Relaxed crystal structures

V2C (Pbcn), relaxed in PBE:
{"group": "Pbcn", "cell": {"a": 4.547, "b": 5.731, "c": 5.029}, "sites": [["V", "8d", 0.2459, 0.118, 0.0766], ["C", "4c", 0, 0.3729, 0.25]]}

V6C5 (C2/m), relaxed in PBE:
{"group": "C2/m", "cell": {"a": 5.104, "b": 8.805, "c": 5.082, "beta": 109.64}, "sites": [["V", "4i", 0.2312, 0, 0.269], ["V", "8j", 0.2653, 0.3197, 0.2558], ["C", "2c", 0, 0, 0.5], ["C", "4g", 0, 0.1662, 0], ["C", "4h", 0, 0.6637, 0.5]]}

V3Cr2C4 (Cmcm), relaxed in PBE:
{"group": "Cmcm", "cell": {"a": 2.9, "b": 9.481, "c": 12.039}, "sites": [["V", "4c", 0, 0.1705, 0.25], ["V", "8f", 0, 0.3612, 0.5497], ["Cr", "8f", 0, 0.0885, 0.6449], ["C", "4a", 0, 0, 0], ["C", "8f", 0, 0.276, 0.1054], ["C", "4c", 0, 0.5196, 0.25]]}

V2CrBC2 (Cmcm), relaxed in PBE:
{"group": "Cmcm", "cell": {"a": 2.94, "b": 24.501, "c": 2.935}, "sites": [["Cr", "4c", 0, 0.0462, 0.25], ["C", "4c", 0, 0.1236, 0.25], ["V", "4c", 0, 0.2065, 0.25], ["C", "4c", 0, 0.2927, 0.25], ["V", "4c", 0, 0.3756, 0.25], ["B", "4c", 0, 0.4795, 0.25]]}

V3BC2 (Cmcm), relaxed in PBE:
{"group": "Cmcm", "cell": {"a": 2.966, "b": 25.064, "c": 2.94}, "sites": [["V", "4c", 0, 0.0479, 0.25], ["C", "4c", 0, 0.126, 0.25], ["V", "4c", 0, 0.2069, 0.25], ["C", "4c", 0, 0.2918, 0.25], ["V", "4c", 0, 0.3723, 0.25], ["B", "4c", 0, 0.4808, 0.25]]}

V2MnBC2 (Cmcm), relaxed in PBE:
{"group": "Cmcm", "cell": {"a": 2.941, "b": 24.204, "c": 2.941}, "sites": [["Mn", "4c", 0, 0.0448, 0.25], ["C", "4c", 0, 0.1218, 0.25], ["V", "4c", 0, 0.2065, 0.25], ["C", "4c", 0, 0.293, 0.25], ["V", "4c", 0, 0.3767, 0.25], ["B", "4c", 0, 0.4793, 0.25]]}

V2MnBC2 (Cmcm), no spin, relaxed in PBE:
{"group": "Cmcm", "cell": {"a": 2.924, "b": 24.286, "c": 2.935}, "sites": [["Mn", "4c", 0, 0.0448, 0.25], ["C", "4c", 0, 0.1221, 0.25], ["V", "4c", 0, 0.2071, 0.25], ["C", "4c", 0, 0.293, 0.25], ["V", "4c", 0, 0.3762, 0.25], ["B", "4c", 0, 0.4795, 0.25]]}

V6Cr3B2C7 (Amm2), relaxed in PBE:
{"group": "Amm2", "cell": {"a": 2.936, "b": 2.932, "c": 36.884}, "sites": [["Cr", "2a", 0, 0, 0.0307], ["C", "2a", 0, 0, 0.0822], ["V", "2a", 0, 0, 0.1377], ["C", "2a", 0, 0, 0.1943], ["V", "2a", 0, 0, 0.2509], ["C", "2a", 0, 0, 0.3076], ["V", "2a", 0, 0, 0.3643], ["C", "2a", 0, 0, 0.4189], ["Cr", "2a", 0, 0, 0.4692], ["B", "2b", 0.5, 0, 0.5138], ["V", "2b", 0.5, 0, 0.5828], ["C", "2b", 0.5, 0, 0.638], ["V", "2b", 0.5, 0, 0.6957], ["C", "2b", 0.5, 0, 0.751], ["V", "2b", 0.5, 0, 0.8063], ["C", "2b", 0.5, 0, 0.8642], ["Cr", "2b", 0.5, 0, 0.9179], ["B", "2b", 0.5, 0, 0.9867]]}

V7Cr2B2C7 (Cmmm), relaxed in PBE:
{"group": "Cmmm", "cell": {"a": 2.934, "b": 37.001, "c": 2.939}, "sites": [["V", "2a", 0, 0, 0], ["V", "4i", 0, 0.1129, 0], ["V", "4j", 0, 0.3324, 0.5], ["V", "4j", 0, 0.4449, 0.5], ["Cr", "4i", 0, 0.2194, 0], ["B", "4j", 0, 0.2636, 0.5], ["C", "2c", 0.5, 0, 0.5], ["C", "4i", 0, 0.0564, 0], ["C", "4i", 0, 0.1681, 0], ["C", "4j", 0, 0.3874, 0.5]]}

V2CrC3 (P63/mmc), relaxed in PBE:
{"group": "P6_3/mmc", "cell": {"a": 2.853, "c": 15.074}, "sites": [["C", "2a", 0, 0, 0], ["V", "4f", "1/3", "2/3", 0.0768], ["C", "4f", "1/3", "2/3", 0.6684], ["Cr", "2c", "1/3", "2/3", 0.25]]}

VC (P63/mmc), relaxed in PBE:
{"group": "P6_3/mmc", "cell": {"a": 2.915, "c": 9.899}, "sites": [["C", "2a", 0, 0, 0], ["V", "4f", "1/3", "2/3", 0.1154], ["C", "2d", "1/3", "2/3", 0.75]]}

V4MoC5 (P-6m2), relaxed in PBE:
{"group": "P-6m2", "cell": {"a": 2.919, "c": 12.703}, "sites": [["Mo", "1a", 0, 0, 0], ["C", "2h", "1/3", "2/3", 0.1083], ["V", "2g", 0, 0, 0.2159], ["C", "2i", "2/3", "1/3", 0.305], ["V", "2h", "1/3", "2/3", 0.3954], ["C", "1b", 0, 0, 0.5]]}

V4MoBC4 (Cmcm), no spin, relaxed in PBE:
{"group": "Cmcm", "cell": {"a": 2.97, "b": 42.428, "c": 2.963}, "sites": [["Mo", "4c", 0, 0.0312, 0.25], ["C", "4c", 0, 0.0793, 0.25], ["V", "4c", 0, 0.1278, 0.25], ["C", "4c", 0, 0.1768, 0.25], ["V", "4c", 0, 0.226, 0.25], ["C", "4c", 0, 0.2745, 0.25], ["V", "4c", 0, 0.3226, 0.25], ["C", "4c", 0, 0.372, 0.25], ["V", "4c", 0, 0.419, 0.25], ["B", "4c", 0, 0.4886, 0.25]]}

V4C3 (R-3m), relaxed in PBE:
{"group": "R-3m", "cell": {"a": 2.917, "c": 27.96}, "sites": [["C", "3a", 0, 0, 0], ["V", "6c", 0, 0, 0.1263], ["V", "6c", 0, 0, 0.2891], ["C", "6c", 0, 0, 0.4212]]}
